Relaxed structures from a DFT study of N at the coincidence interface of Ru(0001) with N-terminated WC-type TaN(0001)

They can include metastable forms and reference structures, such as a clean host or a free molecule. Learned potentials proposed many of the starting structures, and made any amorphous part.

A periodic cell (N53Ru96Ta39), relaxed in r2SCAN with the first 42 atoms held:
188
Lattice="10.8172 0 0 -5.4086 9.368 0 -5.4086 3.1227 22.3276" pbc="T T T"
Ta 5.382 3.135 19.034
Ta -2.513 3.827 19.01
Ta 0.411 4.533 19.034
Ta 3.305 5.283 19.022
Ta -4.585 6.02 19.01
Ta -1.65 6.718 19.01
Ta 1.244 7.453 19.029
Ta -6.669 8.159 19.029
Ta -3.723 8.896 19.034
Ta -0.824 9.621 19.022
Ta -8.732 10.321 19.029
Ta -5.82 11.028 19.022
Ta -2.916 11.767 19.061
N -2.916 5.522 20.111
N -0.888 3.342 20.158
N -5.817 4.856 20.158
N -0.02 6.228 20.165
N -4.975 7.676 20.165
N -2.042 8.367 20.158
N -9.161 12.029 20.165
N 2.049 4.13 20.273
N 2.893 6.957 20.268
N 0.831 9.142 20.268
N -7.063 9.834 20.268
N -4.194 10.517 20.273
N -1.194 11.285 20.273
Ru 2.553 5.537 21.945
Ru -0.228 10.146 21.945
Ru -5.663 10.25 21.945
Ru 3.923 3.107 22.012
Ru 1.165 3.283 22.012
Ru -6.988 7.843 22.005
Ru 1.131 7.888 22.005
Ru -8.298 10.202 22.005
Ru -3.017 10.175 22.012
Ru -4.207 3.129 22.051
Ru -1.509 3.239 22.06
Ru -5.596 5.445 22.06
Ru -2.916 5.522 22.095
Ru -0.198 5.599 22.051
Ru -4.342 7.836 22.051
Ru -1.642 7.881 22.06
Ru 7.916 0.83 1.748
Ru -2.915 5.52 1.734
Ru -1.565 7.864 1.749
Ru 1.14 7.876 1.748
Ru 3.835 7.853 1.748
Ru -0.217 0.828 1.788
Ru 2.486 0.837 1.802
Ru 5.208 0.833 1.785
Ru -1.558 3.178 1.751
Ru 1.144 3.183 1.8
Ru 3.85 3.172 1.798
Ru 6.574 3.168 1.757
Ru -0.212 5.545 1.755
Ru 2.491 5.531 1.784
Ru 5.199 5.515 1.751
Ru -4.285 7.847 1.756
Ru -0.199 2.393 3.91
Ru 2.494 2.392 3.929
Ru 5.201 2.395 3.904
Ru 7.912 2.389 3.88
Ru -1.557 4.738 3.867
Ru 1.142 4.737 3.899
Ru 3.844 4.733 3.898
Ru 6.552 4.731 3.865
Ru -2.914 7.08 3.869
Ru -0.21 7.087 3.874
Ru 2.488 7.08 3.896
Ru 5.191 7.069 3.877
Ru -4.263 9.419 3.908
Ru -1.564 9.426 3.897
Ru 1.147 9.427 3.896
Ru 3.848 9.411 3.901
Ru -1.564 3.177 6.019
Ru 3.861 3.176 6.036
Ru 6.559 3.167 6.038
Ru -2.908 5.514 6.02
Ru -0.212 5.524 6.03
Ru 2.494 5.525 6.042
Ru 5.2 5.515 6.038
Ru -4.267 7.843 6.015
Ru -1.559 7.854 6.026
Ru 1.146 7.863 6.032
Ru 3.843 7.853 6.028
Ru -5.622 10.188 6.046
Ru -0.2 10.197 6.039
Ru 2.492 10.192 6.027
Ru 1.147 3.185 6.057
Ru -2.909 10.193 6.063
Ru -0.257 2.417 8.15
Ru 7.923 2.378 8.144
Ru -1.554 4.718 8.14
Ru 6.557 4.725 8.127
Ru -2.919 7.076 8.123
Ru -0.198 7.076 8.144
Ru 5.206 7.081 8.149
Ru 2.56 2.412 8.195
Ru 5.185 2.378 8.189
Ru 3.84 4.727 8.166
Ru 1.151 4.766 8.177
Ru 2.498 7.083 8.179
Ru -4.262 9.363 8.178
Ru -1.547 9.413 8.18
Ru 1.134 9.42 8.185
Ru 3.824 9.399 8.165
N 1.187 1.631 9.515
Ru 6.637 3.113 10.197
Ru 5.209 5.414 10.202
Ru -2.913 5.51 10.17
Ru -0.213 5.604 10.204
Ru -4.347 7.741 10.233
Ru -1.622 7.847 10.184
Ru 2.528 10.196 10.237
Ru 3.98 3.128 10.296
Ru -1.526 3.248 10.26
Ru 2.531 5.548 10.263
Ru 3.857 7.807 10.253
Ru 1.095 7.871 10.289
Ru -0.252 10.188 10.307
Ru 1.226 3.382 10.393
Ru -5.768 10.154 10.389
Ru -2.911 10.033 10.578
N 4.182 1.95 12.03
N 2.918 6.95 11.985
N 0.821 9.14 11.976
N -7.06 9.854 12.027
N 7.021 2.676 12.116
N -0.866 3.346 12.128
N 2.044 4.09 12.067
N 4.991 4.854 12.117
N -0.027 6.195 12.114
N -4.941 7.715 12.134
N -2.057 8.423 12.086
N -4.205 10.529 12.107
N -2.907 5.535 12.152
Ta 1.245 7.454 13.23
Ta -6.671 8.164 13.239
Ta 2.073 10.33 13.243
Ta 2.494 2.39 13.272
Ta 5.382 3.144 13.267
Ta -2.519 3.833 13.259
Ta 0.409 4.548 13.272
Ta 3.306 5.297 13.258
Ta -4.58 6.025 13.255
Ta -1.653 6.738 13.263
Ta -3.726 8.903 13.305
Ta -0.818 9.623 13.263
Ta -5.845 11.043 13.291
N -3.757 2.642 14.742
N 2.07 4.078 14.743
N 4.972 4.818 14.746
N -0.001 6.245 14.738
N 2.9 6.971 14.713
N -2.062 8.416 14.75
N 0.833 9.134 14.713
N -7.083 9.841 14.726
N -1.254 11.298 14.741
N -0.839 3.347 14.757
N -2.916 5.527 14.75
N -4.996 7.693 14.751
N -4.154 10.568 14.762
Ta 5.398 3.127 16.146
Ta -2.503 3.84 16.139
Ta 0.411 4.558 16.149
Ta 3.316 5.286 16.141
Ta -4.585 6.009 16.139
Ta -1.662 6.727 16.138
Ta 1.244 7.448 16.134
Ta -6.664 8.166 16.139
Ta -0.831 9.614 16.143
Ta 2.074 10.328 16.138
Ta 2.493 2.402 16.159
Ta -3.742 8.89 16.157
Ta -5.827 11.043 16.153
N -3.751 2.637 17.539
N -0.835 3.345 17.539
N 4.97 4.811 17.536
N -2.917 5.524 17.521
N 0.002 6.246 17.539
N -5.002 7.688 17.542
N -2.067 8.416 17.539
N 2.07 4.075 17.565
N 2.897 6.966 17.556
N 0.835 9.134 17.556
N -7.076 9.837 17.559
N -4.153 10.567 17.57
N -1.256 11.299 17.564

A periodic cell (N53Ru95Ta39), relaxed in r2SCAN with the first 42 atoms held:
187
Lattice="10.8172 0 0 -5.4086 9.368 0 -5.4086 3.1227 22.3276" pbc="T T T"
Ta 5.382 3.135 19.034
Ta -2.513 3.827 19.01
Ta 0.411 4.533 19.034
Ta 3.305 5.283 19.022
Ta -4.585 6.02 19.01
Ta -1.65 6.718 19.01
Ta 1.244 7.453 19.029
Ta -6.669 8.159 19.029
Ta -3.723 8.896 19.034
Ta -0.824 9.621 19.022
Ta -8.732 10.321 19.029
Ta -5.82 11.028 19.022
Ta -2.916 11.767 19.061
N -2.916 5.522 20.111
N -0.888 3.342 20.158
N -5.817 4.856 20.158
N -0.02 6.228 20.165
N -4.975 7.676 20.165
N -2.042 8.367 20.158
N -9.161 12.029 20.165
N 2.049 4.13 20.273
N 2.893 6.957 20.268
N 0.831 9.142 20.268
N -7.063 9.834 20.268
N -4.194 10.517 20.273
N -1.194 11.285 20.273
Ru 2.553 5.537 21.945
Ru -0.228 10.146 21.945
Ru -5.663 10.25 21.945
Ru 3.923 3.107 22.012
Ru 1.165 3.283 22.012
Ru -6.988 7.843 22.005
Ru 1.131 7.888 22.005
Ru -8.298 10.202 22.005
Ru -3.017 10.175 22.012
Ru -4.207 3.129 22.051
Ru -1.509 3.239 22.06
Ru -5.596 5.445 22.06
Ru -2.916 5.522 22.095
Ru -0.198 5.599 22.051
Ru -4.342 7.836 22.051
Ru -1.642 7.881 22.06
Ru -2.902 5.518 1.736
Ru -0.205 0.826 1.793
Ru 2.5 0.834 1.801
Ru 5.222 0.83 1.792
Ru 7.929 0.828 1.755
Ru -1.547 3.179 1.753
Ru 1.159 3.184 1.806
Ru 3.862 3.17 1.805
Ru 6.588 3.167 1.758
Ru -0.2 5.543 1.763
Ru 2.505 5.529 1.793
Ru 5.212 5.514 1.756
Ru -4.274 7.847 1.764
Ru -1.552 7.864 1.758
Ru 1.153 7.875 1.755
Ru 3.85 7.851 1.755
Ru -0.172 2.386 3.904
Ru 2.523 2.39 3.932
Ru 5.227 2.393 3.903
Ru 7.942 2.386 3.887
Ru -1.528 4.733 3.873
Ru 1.172 4.728 3.913
Ru 3.87 4.725 3.908
Ru 6.58 4.729 3.872
Ru -2.89 7.079 3.868
Ru -0.182 7.086 3.887
Ru 2.518 7.077 3.908
Ru 5.221 7.069 3.891
Ru -4.236 9.413 3.915
Ru -1.532 9.424 3.912
Ru 1.177 9.423 3.911
Ru 3.883 9.408 3.912
Ru -1.51 3.17 6.04
Ru 6.607 3.165 6.04
Ru -2.867 5.512 6.021
Ru -0.161 5.513 6.046
Ru 5.247 5.51 6.043
Ru 3.894 7.85 6.044
Ru 1.195 7.855 6.04
Ru 1.189 3.168 6.089
Ru 3.895 3.161 6.084
Ru 2.536 5.514 6.054
Ru -4.22 7.848 6.064
Ru -1.511 7.851 6.056
Ru -5.567 10.191 6.077
Ru -2.867 10.191 6.053
Ru -0.15 10.196 6.065
Ru 2.55 10.187 6.054
Ru 7.975 2.377 8.147
Ru -1.503 4.727 8.136
Ru 6.617 4.722 8.132
Ru -0.148 2.373 8.208
Ru 5.275 2.386 8.199
Ru 1.21 4.722 8.216
Ru 3.895 4.726 8.178
Ru -2.849 7.056 8.162
Ru -0.131 7.07 8.156
Ru 2.557 7.066 8.201
Ru 5.257 7.066 8.173
Ru -4.224 9.396 8.248
Ru -1.459 9.394 8.218
Ru 1.212 9.405 8.194
Ru 3.922 9.398 8.198
Ru 2.564 2.398 8.254
N -2.822 10.155 9.359
Ru 6.71 3.114 10.206
Ru -1.431 3.228 10.218
Ru 5.266 5.399 10.213
Ru -2.87 5.497 10.188
Ru -0.173 5.595 10.219
Ru 4.018 3.117 10.298
Ru 1.221 3.235 10.341
Ru 2.587 5.473 10.325
Ru -4.287 7.741 10.282
Ru -1.566 7.818 10.26
Ru 3.929 7.797 10.29
Ru 1.171 7.877 10.289
Ru -0.052 10.181 10.334
Ru 2.633 10.217 10.268
Ru -5.555 10.28 10.378
N 4.139 1.951 12.004
N 2.014 4.123 12.028
N 2.858 6.963 11.961
N 0.765 9.124 12.01
N -7.119 9.866 12.025
N -4.292 10.592 12.022
N 6.986 2.694 12.134
N -0.927 3.365 12.142
N 4.973 4.855 12.123
N -0.051 6.199 12.121
N -5.016 7.705 12.112
N -2.131 8.379 12.076
N -2.943 5.543 12.164
Ta 2.446 2.402 13.189
Ta 3.274 5.301 13.249
Ta 1.209 7.456 13.243
Ta -6.715 8.171 13.247
Ta -3.783 8.934 13.221
Ta -0.886 9.624 13.218
Ta 2.025 10.323 13.237
Ta 5.333 3.139 13.268
Ta -2.559 3.848 13.263
Ta 0.379 4.549 13.274
Ta -4.621 6.034 13.267
Ta -1.684 6.742 13.267
Ta -5.878 11.043 13.268
N -3.788 2.644 14.744
N 2.044 4.081 14.727
N 4.944 4.819 14.744
N -0.023 6.251 14.742
N 2.873 6.971 14.711
N -5.03 7.7 14.736
N -2.101 8.429 14.729
N 0.801 9.137 14.713
N -7.112 9.84 14.724
N -4.189 10.575 14.726
N -1.293 11.298 14.721
N -0.868 3.353 14.755
N -2.941 5.534 14.755
Ta 2.47 2.404 16.137
Ta 5.374 3.128 16.142
Ta -2.525 3.842 16.14
Ta 0.392 4.56 16.145
Ta 3.296 5.286 16.139
Ta -4.606 6.014 16.139
Ta -1.685 6.734 16.137
Ta 1.222 7.451 16.137
Ta -6.684 8.17 16.137
Ta -3.766 8.896 16.132
Ta -0.857 9.617 16.129
Ta 2.052 10.331 16.136
Ta -5.848 11.046 16.143
N -3.766 2.638 17.539
N -0.848 3.346 17.538
N 4.957 4.812 17.536
N -2.93 5.527 17.521
N -0.012 6.247 17.539
N -5.011 7.694 17.537
N -2.084 8.422 17.532
N 2.058 4.073 17.559
N 2.885 6.967 17.556
N 0.819 9.137 17.554
N -7.087 9.84 17.558
N -4.164 10.568 17.558
N -1.272 11.299 17.558

A periodic cell (N53Ru95Ta39), relaxed in r2SCAN with the first 42 atoms held:
187
Lattice="10.8172 0 0 -5.4086 9.368 0 -5.4086 3.1227 22.3276" pbc="T T T"
Ta 5.382 3.135 19.034
Ta -2.513 3.827 19.01
Ta 0.411 4.533 19.034
Ta 3.305 5.283 19.022
Ta -4.585 6.02 19.01
Ta -1.65 6.718 19.01
Ta 1.244 7.453 19.029
Ta -6.669 8.159 19.029
Ta -3.723 8.896 19.034
Ta -0.824 9.621 19.022
Ta -8.732 10.321 19.029
Ta -5.82 11.028 19.022
Ta -2.916 11.767 19.061
N -2.916 5.522 20.111
N -0.888 3.342 20.158
N -5.817 4.856 20.158
N -0.02 6.228 20.165
N -4.975 7.676 20.165
N -2.042 8.367 20.158
N -9.161 12.029 20.165
N 2.049 4.13 20.273
N 2.893 6.957 20.268
N 0.831 9.142 20.268
N -7.063 9.834 20.268
N -4.194 10.517 20.273
N -1.194 11.285 20.273
Ru 2.553 5.537 21.945
Ru -0.228 10.146 21.945
Ru -5.663 10.25 21.945
Ru 3.923 3.107 22.012
Ru 1.165 3.283 22.012
Ru -6.988 7.843 22.005
Ru 1.131 7.888 22.005
Ru -8.298 10.202 22.005
Ru -3.017 10.175 22.012
Ru -4.207 3.129 22.051
Ru -1.509 3.239 22.06
Ru -5.596 5.445 22.06
Ru -2.916 5.522 22.095
Ru -0.198 5.599 22.051
Ru -4.342 7.836 22.051
Ru -1.642 7.881 22.06
Ru -2.913 5.521 1.737
Ru -1.563 7.867 1.749
Ru -0.218 0.83 1.785
Ru 2.489 0.837 1.801
Ru 5.214 0.834 1.79
Ru 7.918 0.83 1.757
Ru -1.557 3.183 1.757
Ru 1.146 3.188 1.799
Ru 3.853 3.174 1.799
Ru 6.574 3.168 1.758
Ru -0.212 5.547 1.759
Ru 2.492 5.535 1.788
Ru 5.198 5.514 1.75
Ru -4.285 7.847 1.757
Ru 1.145 7.88 1.755
Ru 3.833 7.856 1.752
Ru -0.198 2.401 3.899
Ru 2.495 2.402 3.912
Ru 5.204 2.397 3.913
Ru 7.917 2.389 3.877
Ru -1.554 4.74 3.869
Ru 1.145 4.743 3.905
Ru 3.843 4.73 3.903
Ru 6.554 4.733 3.866
Ru -2.906 7.083 3.865
Ru -0.205 7.097 3.879
Ru 2.496 7.089 3.912
Ru 5.185 7.07 3.868
Ru -4.26 9.419 3.898
Ru -1.557 9.434 3.896
Ru 1.158 9.433 3.916
Ru 3.853 9.415 3.909
Ru 2.51 0.845 6.043
Ru -1.559 3.177 6.043
Ru 6.569 3.172 6.05
Ru -2.904 5.517 6.015
Ru -0.209 5.539 6.034
Ru 5.202 5.509 6.035
Ru -4.271 7.817 6.005
Ru -1.554 7.875 6.034
Ru 1.155 7.872 6.047
Ru -5.621 10.206 6.021
Ru 1.146 3.194 6.068
Ru 3.848 3.167 6.062
Ru 2.5 5.534 6.058
Ru 3.854 7.881 6.073
Ru -0.187 10.206 6.066
Ru 2.526 10.201 6.078
Ru -1.561 4.746 8.137
Ru 6.554 4.735 8.14
Ru -2.903 7.076 8.125
Ru -4.218 9.352 8.066
Ru -0.186 2.446 8.196
Ru 2.473 2.402 8.212
Ru 5.207 2.384 8.198
Ru 7.912 2.393 8.191
Ru 3.841 4.71 8.172
Ru 1.139 4.783 8.182
Ru 5.187 7.047 8.157
Ru -0.208 7.12 8.153
Ru 2.512 7.107 8.2
Ru 1.184 9.424 8.204
Ru -1.575 9.46 8.189
Ru 3.909 9.437 8.311
N -5.333 10.251 9.361
Ru 6.617 3.142 10.232
Ru 5.173 5.382 10.223
Ru -2.914 5.53 10.179
Ru 2.517 5.538 10.238
Ru -0.236 5.658 10.204
Ru -4.34 7.733 10.206
Ru -1.682 7.967 10.217
Ru 3.844 2.979 10.276
Ru -1.525 3.284 10.266
Ru 1.2 3.397 10.293
Ru 3.858 7.742 10.333
Ru 1.111 7.883 10.278
Ru -3.44 10.245 10.283
Ru -0.158 10.191 10.3
Ru 2.521 10.245 10.358
N 4.173 1.928 12.047
N 2.912 6.953 12.021
N 0.806 9.113 12.001
N -7.139 9.844 12.018
N 7.036 2.649 12.119
N -0.845 3.317 12.105
N 2.054 4.069 12.065
N 4.984 4.857 12.132
N -0.022 6.188 12.121
N -4.989 7.707 12.096
N -2.054 8.383 12.118
N -4.182 10.581 12.088
N -2.925 5.52 12.16
Ta 1.24 7.44 13.247
Ta -6.686 8.175 13.241
Ta -3.741 8.898 13.234
Ta -5.85 11.011 13.236
Ta 2.498 2.396 13.255
Ta 5.384 3.14 13.262
Ta -2.511 3.828 13.26
Ta 0.407 4.535 13.27
Ta 3.296 5.289 13.264
Ta -4.589 6.024 13.264
Ta -1.658 6.716 13.261
Ta -0.826 9.611 13.251
Ta 2.063 10.312 13.255
N -3.756 2.642 14.744
N -0.841 3.345 14.743
N 2.068 4.074 14.743
N 4.972 4.812 14.748
N -0.005 6.238 14.745
N 2.896 6.964 14.724
N -4.999 7.691 14.737
N -2.075 8.412 14.742
N 0.824 9.121 14.723
N -7.087 9.834 14.726
N -4.161 10.561 14.74
N -1.255 11.295 14.739
N -2.921 5.521 14.753
Ta 5.397 3.124 16.145
Ta -2.504 3.836 16.138
Ta 0.408 4.553 16.146
Ta 3.315 5.282 16.144
Ta -4.587 6.007 16.138
Ta -1.668 6.724 16.138
Ta 1.24 7.443 16.14
Ta -6.666 8.163 16.138
Ta -3.746 8.888 16.139
Ta -0.836 9.61 16.14
Ta 2.073 10.325 16.142
Ta -5.831 11.039 16.136
Ta 2.489 2.397 16.153
N -3.753 2.635 17.54
N -0.835 3.338 17.536
N 4.969 4.808 17.537
N -2.918 5.521 17.521
N -0.002 6.242 17.54
N -5.001 7.689 17.539
N -2.072 8.416 17.535
N 2.068 4.071 17.564
N 2.896 6.964 17.558
N 0.832 9.132 17.558
N -7.074 9.836 17.557
N -4.157 10.563 17.561
N -1.258 11.296 17.563

A periodic cell (N53Ru95Ta39), relaxed in r2SCAN with the first 42 atoms held:
187
Lattice="10.8172 0 0 -5.4086 9.368 0 -5.4086 3.1227 22.3276" pbc="T T T"
Ta 5.382 3.135 19.034
Ta -2.513 3.827 19.01
Ta 0.411 4.533 19.034
Ta 3.305 5.283 19.022
Ta -4.585 6.02 19.01
Ta -1.65 6.718 19.01
Ta 1.244 7.453 19.029
Ta -6.669 8.159 19.029
Ta -3.723 8.896 19.034
Ta -0.824 9.621 19.022
Ta -8.732 10.321 19.029
Ta -5.82 11.028 19.022
Ta -2.916 11.767 19.061
N -2.916 5.522 20.111
N -0.888 3.342 20.158
N -5.817 4.856 20.158
N -0.02 6.228 20.165
N -4.975 7.676 20.165
N -2.042 8.367 20.158
N -9.161 12.029 20.165
N 2.049 4.13 20.273
N 2.893 6.957 20.268
N 0.831 9.142 20.268
N -7.063 9.834 20.268
N -4.194 10.517 20.273
N -1.194 11.285 20.273
Ru 2.553 5.537 21.945
Ru -0.228 10.146 21.945
Ru -5.663 10.25 21.945
Ru 3.923 3.107 22.012
Ru 1.165 3.283 22.012
Ru -6.988 7.843 22.005
Ru 1.131 7.888 22.005
Ru -8.298 10.202 22.005
Ru -3.017 10.175 22.012
Ru -4.207 3.129 22.051
Ru -1.509 3.239 22.06
Ru -5.596 5.445 22.06
Ru -2.916 5.522 22.095
Ru -0.198 5.599 22.051
Ru -4.342 7.836 22.051
Ru -1.642 7.881 22.06
Ru -2.923 5.529 1.735
Ru -1.575 7.872 1.749
Ru 3.823 7.862 1.75
Ru -0.232 0.84 1.793
Ru 2.477 0.844 1.801
Ru 5.198 0.842 1.786
Ru 7.907 0.84 1.76
Ru -1.568 3.186 1.758
Ru 1.135 3.192 1.8
Ru 3.84 3.182 1.8
Ru 6.563 3.175 1.76
Ru 2.483 5.54 1.789
Ru 5.187 5.524 1.754
Ru -0.223 5.554 1.758
Ru -4.297 7.855 1.755
Ru 1.129 7.885 1.751
Ru -0.227 2.412 3.916
Ru 2.477 2.414 3.93
Ru 5.174 2.412 3.91
Ru 7.892 2.409 3.897
Ru 3.82 4.749 3.91
Ru -1.579 4.759 3.863
Ru 1.122 4.759 3.904
Ru 6.528 4.754 3.87
Ru -2.941 7.1 3.862
Ru -0.23 7.106 3.88
Ru 2.463 7.098 3.914
Ru 5.171 7.088 3.881
Ru -4.286 9.435 3.897
Ru -1.585 9.447 3.901
Ru 1.121 9.443 3.904
Ru 3.827 9.431 3.918
Ru 5.166 0.86 6.048
Ru 7.86 0.854 6.04
Ru -1.595 3.209 6.038
Ru 1.11 3.215 6.035
Ru 6.506 3.209 6.016
Ru -2.944 5.548 6.012
Ru 5.173 5.55 6.049
Ru -0.242 5.554 6.037
Ru -4.307 7.877 6.032
Ru -1.601 7.888 6.035
Ru 3.807 7.876 6.026
Ru -0.247 0.857 6.052
Ru 2.458 0.859 6.054
Ru 3.816 3.194 6.076
Ru 2.454 5.558 6.07
Ru 1.113 7.894 6.057
Ru -1.601 4.798 8.14
Ru 6.525 4.755 8.146
Ru -2.966 7.111 8.129
Ru -0.251 7.121 8.147
Ru -0.218 2.446 8.203
Ru 2.419 2.429 8.196
Ru 5.185 2.407 8.207
Ru 7.779 2.428 8.153
Ru 1.096 4.772 8.193
Ru 3.804 4.776 8.177
Ru 2.464 7.147 8.223
Ru 5.137 7.134 8.166
Ru -4.301 9.444 8.165
Ru 1.099 9.448 8.177
Ru 3.785 9.414 8.184
Ru -1.599 9.463 8.181
N -1.662 1.673 9.406
Ru 3.818 3.146 10.196
Ru 5.181 5.466 10.214
Ru -2.94 5.565 10.184
Ru -0.235 5.671 10.199
Ru -4.371 7.86 10.214
Ru -1.7 7.928 10.211
Ru -3.055 10.252 10.222
Ru 6.468 3.207 10.293
Ru 1.201 3.341 10.287
Ru 2.474 5.56 10.276
Ru 1.049 7.938 10.28
Ru -1.553 3.347 10.388
Ru 3.83 7.823 10.367
Ru -0.375 10.225 10.38
Ru -5.663 10.239 10.462
N 4.223 1.886 12.032
N 2.068 4.062 12.039
N 2.956 6.926 12.014
N 0.853 9.126 11.952
N -6.982 9.776 12.033
N -4.148 10.507 12.033
N 7.108 2.591 12.052
N 5.025 4.843 12.117
N 0.012 6.167 12.126
N -4.919 7.675 12.126
N -2.026 8.345 12.136
N -0.812 3.391 12.171
N -2.89 5.518 12.162
Ta 2.529 2.376 13.234
Ta 5.432 3.113 13.24
Ta 1.277 7.435 13.232
Ta -0.785 9.592 13.249
Ta 2.13 10.289 13.2
Ta -2.496 3.803 13.263
Ta 0.457 4.536 13.301
Ta 3.336 5.256 13.252
Ta -4.556 5.992 13.272
Ta -1.619 6.698 13.266
Ta -6.63 8.138 13.262
Ta -3.699 8.878 13.273
Ta -5.8 11.014 13.269
N -3.728 2.622 14.727
N 2.103 4.053 14.741
N 5 4.791 14.743
N 0.026 6.229 14.748
N 2.92 6.946 14.723
N -4.974 7.675 14.75
N 0.859 9.114 14.706
N -7.048 9.825 14.726
N -4.133 10.551 14.734
N -1.227 11.282 14.723
N -0.814 3.328 14.761
N -2.897 5.504 14.757
N -2.047 8.398 14.751
Ta 2.512 2.388 16.147
Ta 5.418 3.11 16.137
Ta -2.485 3.824 16.14
Ta 3.336 5.269 16.14
Ta -4.568 5.993 16.142
Ta -1.646 6.714 16.142
Ta 1.262 7.435 16.135
Ta -6.646 8.152 16.144
Ta -3.725 8.877 16.148
Ta -0.813 9.6 16.138
Ta 2.093 10.315 16.125
Ta -5.81 11.03 16.148
Ta 0.43 4.543 16.154
N -3.74 2.625 17.536
N -0.823 3.335 17.541
N 4.982 4.798 17.535
N -2.905 5.514 17.522
N 0.013 6.238 17.542
N -4.989 7.681 17.542
N -2.057 8.41 17.537
N 2.082 4.063 17.563
N 2.907 6.956 17.558
N 0.846 9.127 17.554
N -7.065 9.831 17.557
N -4.141 10.559 17.564
N -1.244 11.29 17.56
